Relaxed structures from a DFT study of Ca on Hf's site next to N on O's site in HfO2 (P21/c); at a 3-fold site of O

They can include metastable forms, forms that only their symmetry keeps from distorting, and reference structures, such as a clean host or a free molecule. Many lattices were held, and may come from another functional. Learned potentials proposed many of the starting structures, and made any amorphous part.

A supercell with the defect (1 Ca, 31 Hf, 1 N and 63 O atoms, charge +2, net moment 1 μB), relaxed in r2SCAN:
96
Lattice="1.7293 0 -10.4475 9.3624 0 5.2101 -5.1136 -10.3633 0.0068" pbc="T T T"
O -1.353 -8.669 -9.677
Hf 0.444 -2.407 -9.334
Hf -2.495 -10.169 -8.914
O 4.404 -0.832 -8.668
O -0.759 -6.043 -8.648
N 3.594 -3.196 -8.103
O 1.049 -9.068 -7.949
O 1.002 -3.798 -7.839
O 1.444 -6.626 -7.69
O 1.525 -1.277 -7.734
O 3.589 -4.304 -7.279
O -1.731 -9.498 -7.042
Hf 5.097 -0.211 -6.752
Hf 0.006 -5.39 -6.735
Hf 5.273 -5.377 -6.578
Hf -2.873 -7.974 -6.341
Hf 2.173 -7.987 -6.31
Hf 7.355 -2.779 -6.286
Hf 2.123 -2.725 -6.3
O 3.893 -6.771 -6.107
O -1.186 -6.916 -6.032
O 3.893 -1.691 -5.994
O 0.624 -9.103 -5.327
O 5.696 -9.111 -5.349
O 0.622 -3.911 -5.298
O 5.79 -3.917 -5.276
O 6.255 -6.453 -5.101
O 1.116 -6.423 -5.105
O 1.125 -1.266 -5.136
O 6.227 -1.257 -5.117
O 3.008 -3.573 -4.542
O -2.187 -8.662 -4.421
O 2.939 -8.616 -4.424
O 8.073 -3.444 -4.396
Hf -0.456 -7.558 -4.139
Hf 4.649 -7.562 -4.129
Hf -0.478 -2.382 -4.146
Hf 4.664 -2.382 -4.142
Hf -3.303 -10.186 -3.689
Hf 1.753 -10.131 -3.697
Hf 1.753 -4.964 -3.696
Hf 6.909 -4.961 -3.646
O 8.589 -0.854 -3.451
O -1.675 -6.066 -3.429
O 3.453 -0.955 -3.368
O 3.448 -6.1 -3.349
O 0.167 -9.036 -2.714
O 5.31 -9.004 -2.738
O 0.174 -3.854 -2.745
O 5.292 -3.841 -2.701
O 0.671 -6.513 -2.531
O 5.789 -6.505 -2.515
O 0.674 -1.362 -2.521
O 5.805 -1.328 -2.507
O -2.605 -9.542 -1.793
O 2.514 -9.435 -1.788
O 2.497 -4.261 -1.786
O 7.6 -4.345 -1.77
Hf 9.301 -0.22 -1.585
Hf -0.929 -5.411 -1.543
Hf 4.215 -5.378 -1.52
Hf 4.231 -0.254 -1.507
Hf 1.267 -7.953 -1.09
Hf 1.269 -2.767 -1.149
Hf 6.444 -2.811 -1.108
O -2.209 -6.889 -0.85
O 8.172 -1.741 -0.841
O 3.048 -1.764 -0.729
O 2.925 -6.715 -0.591
O -0.242 -3.869 -0.184
O -0.223 -9.154 -0.103
O 4.87 -9.12 -0.143
O 4.857 -3.919 -0.088
O 0.052 -6.588 -0.046
O 5.377 -6.457 0.068
O 0.293 -1.273 0.118
O 5.421 -1.249 0.104
O 7.151 -3.434 0.822
O 2.031 -8.482 0.903
Hf 3.907 -7.73 0.959
Hf -1.386 -7.605 1.08
O 2.188 -3.551 1.078
Hf 3.949 -2.29 1.116
Ca 0.698 -5.198 1.405
Hf 0.916 -10.104 1.537
Hf 6.001 -4.956 1.497
O 7.761 -0.81 1.761
O 4.483 -9.079 2.477
O 4.446 -3.844 2.536
O 4.634 -6.518 2.586
O 4.993 -1.32 2.723
O 1.652 -9.476 3.429
O 6.692 -4.358 3.421
Hf 8.462 -0.212 3.686
Hf 5.561 -8.054 4.115
O 7.333 -1.732 4.397

A supercell with the defect (1 Ca, 31 Hf, 1 N and 63 O atoms, charge +2, net moment 1 μB), relaxed in HSE06:
96
Lattice="1.7293 0 -10.4475 9.3624 0 5.2101 -5.1136 -10.3633 0.0068" pbc="T T T"
O -1.338 -8.691 -9.699
Hf 0.44 -2.406 -9.335
Hf -2.49 -10.171 -8.916
O 4.398 -0.842 -8.652
O -0.771 -6.061 -8.63
N 3.598 -3.22 -8.072
O 1.06 -9.07 -7.956
O 1.005 -3.794 -7.839
O 1.438 -6.625 -7.686
O 1.518 -1.274 -7.731
O 3.59 -4.321 -7.281
O -1.719 -9.478 -7.063
Hf 5.092 -0.211 -6.754
Hf 0.004 -5.388 -6.735
Hf 5.273 -5.385 -6.57
Hf -2.868 -7.972 -6.344
Hf 2.175 -7.987 -6.311
Hf 7.36 -2.781 -6.284
Hf 2.122 -2.717 -6.296
O 3.89 -6.767 -6.091
O -1.197 -6.899 -6.014
O 3.881 -1.671 -5.974
O 5.708 -9.11 -5.359
O 0.633 -9.101 -5.335
O 0.63 -3.909 -5.303
O 5.799 -3.919 -5.281
O 6.245 -6.456 -5.094
O 1.106 -6.423 -5.1
O 1.115 -1.268 -5.133
O 6.216 -1.26 -5.111
O 3.011 -3.577 -4.549
O -2.176 -8.679 -4.442
O 2.946 -8.63 -4.44
O 8.086 -3.464 -4.415
Hf -0.461 -7.557 -4.141
Hf 4.642 -7.564 -4.128
Hf -0.482 -2.383 -4.149
Hf 4.658 -2.382 -4.142
Hf -3.294 -10.187 -3.691
Hf 1.754 -10.131 -3.699
Hf 1.756 -4.963 -3.696
Hf 6.913 -4.961 -3.643
O -1.69 -6.087 -3.41
O 8.578 -0.869 -3.437
O 3.44 -6.11 -3.337
O 3.443 -0.971 -3.35
O 0.184 -3.854 -2.754
O 0.178 -9.038 -2.722
O 5.321 -9.005 -2.749
O 5.301 -3.843 -2.704
O 0.66 -6.511 -2.528
O 5.778 -6.503 -2.509
O 0.664 -1.361 -2.517
O 5.794 -1.327 -2.5
O -2.591 -9.528 -1.812
O 2.522 -9.423 -1.807
O 2.499 -4.253 -1.794
O 7.609 -4.328 -1.788
Hf 9.294 -0.22 -1.589
Hf -0.934 -5.415 -1.546
Hf 4.208 -5.378 -1.518
Hf 4.228 -0.259 -1.505
Hf 1.267 -2.762 -1.157
Hf -3.794 -8.06 -1.095
Hf 1.269 -7.955 -1.091
Hf 6.446 -2.812 -1.108
O -2.223 -6.872 -0.829
O 8.162 -1.726 -0.826
O 3.04 -1.758 -0.713
O 2.921 -6.71 -0.579
O 4.878 -9.115 -0.153
O -0.233 -3.866 -0.195
O -0.211 -9.158 -0.111
O 4.863 -3.919 -0.089
O 0.045 -6.596 -0.045
O 5.369 -6.46 0.072
O 0.283 -1.275 0.12
O 5.41 -1.254 0.111
O 7.162 -3.453 0.803
O 2.046 -8.508 0.878
Hf 3.911 -7.737 0.951
Hf -1.391 -7.606 1.079
O 2.185 -3.544 1.118
Hf 3.945 -2.289 1.121
Ca 0.689 -5.195 1.4
Hf 0.919 -10.104 1.536
Hf 6.003 -4.954 1.497
O 7.749 -0.83 1.778
O 4.499 -9.083 2.466
O 4.458 -3.848 2.536
O 4.615 -6.521 2.587
O 4.982 -1.32 2.728
O 1.661 -9.46 3.411
O 6.709 -4.337 3.401
Hf 8.454 -0.212 3.684
O 7.321 -1.714 4.415

A supercell with the defect (1 Ca, 31 Hf, 1 N and 63 O atoms, charge +2, net moment 1 μB), relaxed in PBEsol:
96
Lattice="1.7293 0 -10.4475 9.3624 0 5.2101 -5.1136 -10.3633 0.0068" pbc="T T T"
O -1.348 -8.67 -9.679
Hf 0.445 -2.399 -9.337
Hf -2.5 -10.161 -8.917
O 4.4 -0.828 -8.669
O -0.759 -6.041 -8.646
N 3.608 -3.191 -8.089
O 1.051 -9.065 -7.947
O 1.002 -3.796 -7.841
O 1.445 -6.624 -7.691
O 1.526 -1.277 -7.742
O 3.597 -4.304 -7.276
O -1.73 -9.496 -7.045
Hf 5.099 -0.214 -6.751
Hf 0.006 -5.393 -6.732
Hf 5.281 -5.387 -6.576
Hf -2.875 -7.978 -6.342
Hf 2.172 -7.991 -6.311
Hf 7.351 -2.785 -6.285
Hf 2.126 -2.727 -6.307
O 3.895 -6.772 -6.104
O -1.189 -6.915 -6.03
O 3.891 -1.686 -5.991
O 0.624 -9.103 -5.326
O 5.698 -9.11 -5.348
O 0.624 -3.911 -5.301
O 5.79 -3.919 -5.272
O 6.262 -6.455 -5.097
O 1.115 -6.422 -5.106
O 1.123 -1.264 -5.144
O 6.225 -1.256 -5.117
O 3.008 -3.566 -4.541
O -2.186 -8.66 -4.422
O 2.94 -8.615 -4.424
O 8.074 -3.443 -4.397
Hf -0.476 -2.377 -4.15
Hf -0.453 -7.553 -4.138
Hf 4.651 -7.556 -4.129
Hf 4.665 -2.376 -4.14
Hf -3.304 -10.181 -3.691
Hf 1.749 -10.126 -3.697
Hf 1.753 -4.957 -3.698
Hf 6.908 -4.955 -3.645
O 8.586 -0.855 -3.451
O -1.676 -6.067 -3.427
O 3.45 -6.093 -3.355
O 3.45 -0.954 -3.365
O 0.166 -9.036 -2.713
O 5.31 -9.002 -2.737
O 0.174 -3.853 -2.747
O 5.292 -3.84 -2.698
O 0.671 -6.514 -2.533
O 5.787 -6.505 -2.515
O 0.673 -1.363 -2.528
O 5.802 -1.328 -2.506
O -2.603 -9.543 -1.795
O 2.514 -9.439 -1.792
O 2.495 -4.265 -1.785
O 7.601 -4.344 -1.77
Hf 9.301 -0.227 -1.586
Hf -0.925 -5.415 -1.544
Hf 4.216 -5.383 -1.52
Hf 4.231 -0.262 -1.504
Hf 1.264 -2.769 -1.154
Hf 1.265 -7.96 -1.092
Hf 6.436 -2.816 -1.106
O -2.205 -6.888 -0.845
O 8.166 -1.741 -0.84
O 3.044 -1.767 -0.727
O 2.93 -6.731 -0.606
O -0.246 -3.867 -0.186
O -0.223 -9.154 -0.102
O 4.873 -9.122 -0.143
O 4.853 -3.92 -0.084
O 0.059 -6.582 -0.043
O 5.375 -6.454 0.068
O 0.29 -1.269 0.11
O 5.415 -1.25 0.107
O 7.153 -3.436 0.82
O 2.035 -8.489 0.895
Hf 3.911 -7.731 0.955
Hf -1.383 -7.599 1.079
O 2.172 -3.545 1.084
Hf 3.94 -2.291 1.123
Ca 0.678 -5.181 1.412
Hf 0.913 -10.102 1.536
Hf 6 -4.953 1.498
O 7.757 -0.815 1.764
O 4.483 -9.082 2.476
O 4.445 -3.85 2.539
O 4.644 -6.526 2.587
O 4.99 -1.321 2.725
O 1.655 -9.474 3.427
O 6.694 -4.359 3.42
Hf 8.464 -0.216 3.685
Hf 5.563 -8.058 4.113
O 7.328 -1.731 4.398

A supercell with the defect (1 Ca, 31 Hf, 1 N and 63 O atoms, charge +2, net moment 1 μB), relaxed in RPBE:
96
Lattice="1.7293 0 -10.4475 9.3624 0 5.2101 -5.1136 -10.3633 0.0068" pbc="T T T"
O -1.379 -8.633 -9.643
Hf 0.455 -2.416 -9.333
Hf -2.499 -10.167 -8.913
O -0.737 -6.009 -8.681
O 4.42 -0.806 -8.699
N 3.614 -3.184 -8.131
O 1.034 -9.062 -7.939
O 1.008 -3.81 -7.841
O 1.461 -6.624 -7.7
O 1.536 -1.286 -7.741
O 3.589 -4.291 -7.278
O -1.755 -9.532 -7.009
Hf 5.101 -0.213 -6.751
Hf 0.011 -5.391 -6.739
Hf 5.277 -5.373 -6.583
Hf -2.878 -7.977 -6.336
Hf 2.171 -7.988 -6.31
Hf 7.354 -2.778 -6.287
Hf 2.126 -2.734 -6.304
O -1.166 -6.949 -6.065
O 3.899 -6.779 -6.135
O 3.907 -1.709 -6.012
O 0.61 -9.108 -5.318
O 5.678 -9.117 -5.337
O 0.61 -3.912 -5.294
O 5.781 -3.918 -5.268
O 6.271 -6.451 -5.106
O 1.129 -6.42 -5.114
O 1.138 -1.259 -5.144
O 6.242 -1.253 -5.125
O 3.009 -3.572 -4.536
O -2.209 -8.629 -4.387
O 2.922 -8.591 -4.398
O 8.054 -3.41 -4.363
Hf -0.453 -7.557 -4.139
Hf 4.653 -7.562 -4.129
Hf -0.477 -2.377 -4.147
Hf 4.667 -2.378 -4.142
Hf -3.314 -10.181 -3.686
Hf 1.753 -10.131 -3.695
Hf 1.75 -4.962 -3.696
Hf 6.908 -4.959 -3.646
O -1.649 -6.028 -3.465
O 8.611 -0.827 -3.483
O 3.456 -6.09 -3.364
O 3.463 -0.932 -3.392
O 0.152 -9.033 -2.706
O 5.294 -9.001 -2.724
O 0.158 -3.851 -2.738
O 5.28 -3.837 -2.696
O 0.686 -6.516 -2.536
O 5.8 -6.509 -2.521
O 0.686 -1.365 -2.531
O 5.819 -1.329 -2.514
O -2.629 -9.569 -1.761
O 2.501 -9.452 -1.75
O 2.492 -4.27 -1.781
O 7.581 -4.377 -1.736
Hf 9.306 -0.222 -1.584
Hf -0.927 -5.405 -1.541
Hf 4.22 -5.379 -1.521
Hf 4.233 -0.251 -1.508
Hf 1.263 -7.947 -1.088
Hf 1.27 -2.772 -1.148
Hf 6.44 -2.811 -1.108
O -2.188 -6.922 -0.89
O 8.191 -1.772 -0.872
O 3.063 -1.781 -0.751
O 2.913 -6.704 -0.588
O -0.24 -3.881 -0.167
O -0.235 -9.15 -0.094
O 4.848 -9.121 -0.13
O 0.054 -6.576 -0.052
O 4.848 -3.922 -0.085
O 5.381 -6.453 0.064
O 0.311 -1.272 0.112
O 5.438 -1.238 0.096
O 7.126 -3.394 0.862
O 1.988 -8.41 0.966
Hf 3.892 -7.719 0.97
O 2.203 -3.579 1.049
Hf -1.383 -7.604 1.08
Hf 3.956 -2.288 1.11
Ca 0.736 -5.225 1.404
Hf 0.918 -10.096 1.539
Hf 5.999 -4.958 1.498
O 7.791 -0.76 1.718
O 4.464 -9.07 2.491
O 4.438 -3.838 2.539
O 4.647 -6.514 2.579
O 5.013 -1.317 2.716
O 1.632 -9.51 3.466
O 6.66 -4.402 3.461
Hf 8.468 -0.214 3.688
Hf 5.554 -8.049 4.114
O 7.365 -1.778 4.356
